Relaxed point defects in Ca8Au3Si12 (Amm2)

Each is one defect in a periodic cell, named by the atoms that it adds and removes. Nearby atoms may have rearranged, and its site needn't be the most stable one. Unless it was free, the lattice is the bulk crystal's, which may come from another functional.

One Ca vacancy (Au9Ca23Si36), relaxed in r2SCAN:
68
Lattice="-8.5587 8.2186 0 0 -12.328 -7.1176 0 -12.328 7.1176" pbc="T T T"
Si -8.539 -6.175 -5.924
Si -4.276 -8.22 -4.785
Si -8.53 -4.107 -4.823
Au -4.267 -12.34 -4.736
Au -4.274 -4.109 -4.722
Ca -2.063 -14.411 -3.572
Ca -6.481 -10.235 -3.577
Ca -2.07 -10.245 -3.567
Ca -6.479 -6.187 -3.558
Ca -2.074 -6.209 -3.572
Ca -6.478 -2.029 -3.557
Si 0 -16.423 -2.363
Au -0.013 -12.327 -2.358
Au -4.274 -8.21 -2.366
Si -0.004 -8.234 -2.363
Au -4.267 -0.008 -2.366
Si -4.272 -12.33 -2.325
Si -4.297 -4.106 -2.315
Si -4.277 -14.342 -1.163
Si -4.282 -10.315 -1.161
Si -4.282 -6.107 -1.16
Si -4.274 -2.108 -1.159
Si -4.278 2.097 -1.162
Si -8.547 -14.446 -1.139
Si 0.001 -14.437 -1.116
Si -8.55 -10.211 -1.14
Si -8.556 -2.001 -1.115
Si -8.545 1.994 -1.141
Si -8.544 6.231 -1.14
Ca -2.079 -20.548 0.038
Ca -2.114 -16.462 -0.005
Ca -6.439 -16.435 -0.003
Ca -6.471 -12.324 0.038
Ca -6.45 -8.206 0.004
Ca -2.114 -8.19 -0.003
Ca -2.068 -4.109 0.038
Ca -6.449 -0.014 0.003
Ca -2.097 -0.002 0.005
Ca -6.471 4.106 0.037
Ca -2.052 -12.327 0.054
Si -4.273 -18.526 1.165
Si -8.549 -14.366 1.197
Si -4.274 -14.35 1.164
Si -0.03 -14.378 1.201
Si -8.541 -10.311 1.202
Si -4.285 -10.302 1.165
Si -0.031 -10.278 1.202
Si -4.289 -6.114 1.156
Si -4.283 -2.1 1.157
Si -8.532 2.091 1.2
Si -4.279 2.084 1.166
Si -0.02 -16.446 2.28
Si -4.28 -12.328 2.332
Si -0.021 -8.21 2.281
Si -4.275 -4.106 2.316
Au -4.278 -8.205 2.379
Ca -2.065 -14.341 3.531
Ca -6.482 -10.313 3.54
Ca -2.073 -10.307 3.531
Ca -6.489 -6.104 3.501
Ca -2.075 -6.123 3.54
Ca -6.487 -2.11 3.503
Au -8.547 -8.216 4.737
Si -8.553 -4.106 4.737
Au -4.275 -4.107 4.731
Au -8.552 -0.001 4.739
Si -4.276 -8.217 4.789
Si -4.28 -6.205 5.953
